Relaxed point defects in NbSi (Pnma)

Each is one defect in a periodic cell, named by the atoms that it adds and removes. Nearby atoms may have rearranged, and its site needn't be the most stable one. Unless it was free, the lattice is the bulk crystal's, which may come from another functional.

One Nb vacancy (Nb31Si32), relaxed in r2SCAN:
63
Lattice="0 0 10.0465 6.5129 -7.5141 -5.0232 6.5129 7.5141 5.0232" pbc="T T T"
Si 6.807 -6.575 -1.825
Nb 8.61 -4.674 -1.834
Si 6.781 -2.854 -1.846
Si 3.522 -2.783 -0.669
Si 10.052 -2.824 -0.691
Nb 5.348 -4.654 -0.638
Nb 5.373 -0.994 -0.645
Nb 7.661 -2.808 0.642
Si 2.835 -0.856 0.714
Si 9.485 -0.93 0.702
Nb 7.668 0.939 0.657
Si 6.224 -4.722 1.826
Si 6.239 -0.936 1.826
Nb 4.417 -2.788 1.855
Nb 4.449 0.939 1.851
Nb 10.91 0.939 1.902
Nb 8.629 -4.703 3.152
Si 6.795 -2.843 3.208
Nb 2.097 -0.962 3.189
Nb 8.623 -0.981 3.162
Si 6.805 0.939 3.234
Nb 8.623 2.86 3.162
Si 6.795 4.721 3.208
Si 6.844 -6.575 3.371
Si 3.539 -2.812 4.333
Si 3.548 0.939 4.306
Si 10.06 0.939 4.33
Nb 5.324 -4.679 4.369
Si 10.035 -2.853 4.355
Nb 5.361 -0.968 4.393
Nb 11.861 -0.981 4.385
Nb 5.361 2.847 4.393
Nb 7.665 -2.765 5.669
Si 2.981 -0.939 5.736
Si 9.503 -0.939 5.723
Nb 1.152 0.939 5.664
Nb 7.681 0.939 5.681
Si 2.981 2.817 5.736
Si 9.503 2.818 5.723
Nb 7.665 4.644 5.669
Si 6.338 -4.792 6.735
Si 6.338 6.671 6.735
Nb 4.421 -2.852 6.897
Si 6.222 -0.934 6.852
Nb 4.418 0.939 6.901
Nb 10.912 0.939 6.895
Si 6.222 2.813 6.852
Nb 4.421 4.731 6.897
Nb 8.61 -0.98 8.18
Nb 2.117 -0.933 8.175
Nb 8.61 2.859 8.18
Si 6.781 4.733 8.201
Si 6.805 0.939 8.257
Si 10.049 0.939 9.344
Nb 11.837 -0.957 9.392
Si 3.523 0.939 9.368
Nb 5.373 2.872 9.402
Si 9.485 2.809 10.748
Nb 7.661 4.686 10.689
Si 2.835 2.735 10.76
Si 6.239 2.815 11.872
Nb 4.417 4.666 11.901
Si 6.224 6.601 11.872

One Si vacancy (Nb32Si31), relaxed in r2SCAN:
63
Lattice="0 0 10.0465 6.5129 -7.5141 -5.0232 6.5129 7.5141 5.0232" pbc="T T T"
Si 6.273 -4.848 -3.094
Nb 8.616 -4.747 -1.853
Si 6.81 -2.864 -1.815
Si 3.554 -2.843 -0.71
Si 10.021 -2.832 -0.721
Nb 5.375 -4.731 -0.614
Nb 11.874 -0.965 -0.606
Nb 7.661 -2.846 0.647
Nb 7.664 0.939 0.647
Si 2.987 -0.947 0.703
Si 9.468 -0.948 0.695
Si 6.23 -4.7 1.846
Si 6.225 -0.946 1.812
Nb 10.877 0.939 1.843
Nb 4.416 -2.834 1.871
Nb 4.396 0.939 1.879
Si 6.784 -6.575 3.225
Nb 8.612 -4.716 3.163
Si 6.807 -2.813 3.218
Nb 2.103 -0.889 3.171
Nb 8.597 -0.914 3.165
Si 6.768 0.939 3.214
Nb 8.597 2.793 3.165
Si 6.807 4.691 3.218
Si 3.508 -2.803 4.302
Si 10.067 -2.793 4.313
Si 3.517 0.939 4.337
Si 10.097 0.939 4.318
Nb 5.361 -4.67 4.418
Nb 5.355 -0.944 4.388
Nb 11.888 -0.905 4.409
Nb 5.355 2.823 4.388
Nb 1.124 0.939 5.642
Nb 7.655 -2.868 5.678
Si 2.985 -0.945 5.749
Si 9.474 -0.936 5.722
Nb 7.655 0.939 5.667
Si 2.985 2.824 5.749
Si 9.474 2.814 5.722
Nb 7.655 4.746 5.678
Si 6.233 -0.965 6.844
Si 6.233 2.844 6.844
Nb 4.44 -2.87 6.882
Nb 4.418 0.939 6.897
Nb 10.935 0.939 6.899
Nb 4.44 4.748 6.882
Si 6.273 6.727 6.953
Nb 2.099 -0.92 8.186
Nb 8.598 -0.914 8.182
Si 6.771 0.939 8.233
Nb 8.598 2.793 8.182
Si 6.81 4.742 8.231
Nb 5.366 -0.959 9.403
Si 3.564 0.939 9.358
Si 10.061 0.939 9.352
Nb 5.366 2.838 9.403
Nb 1.178 0.939 10.671
Si 2.987 2.826 10.749
Si 9.468 2.827 10.741
Nb 7.661 4.724 10.693
Si 6.225 2.824 11.858
Nb 4.416 4.713 11.918
Si 6.23 6.579 11.892
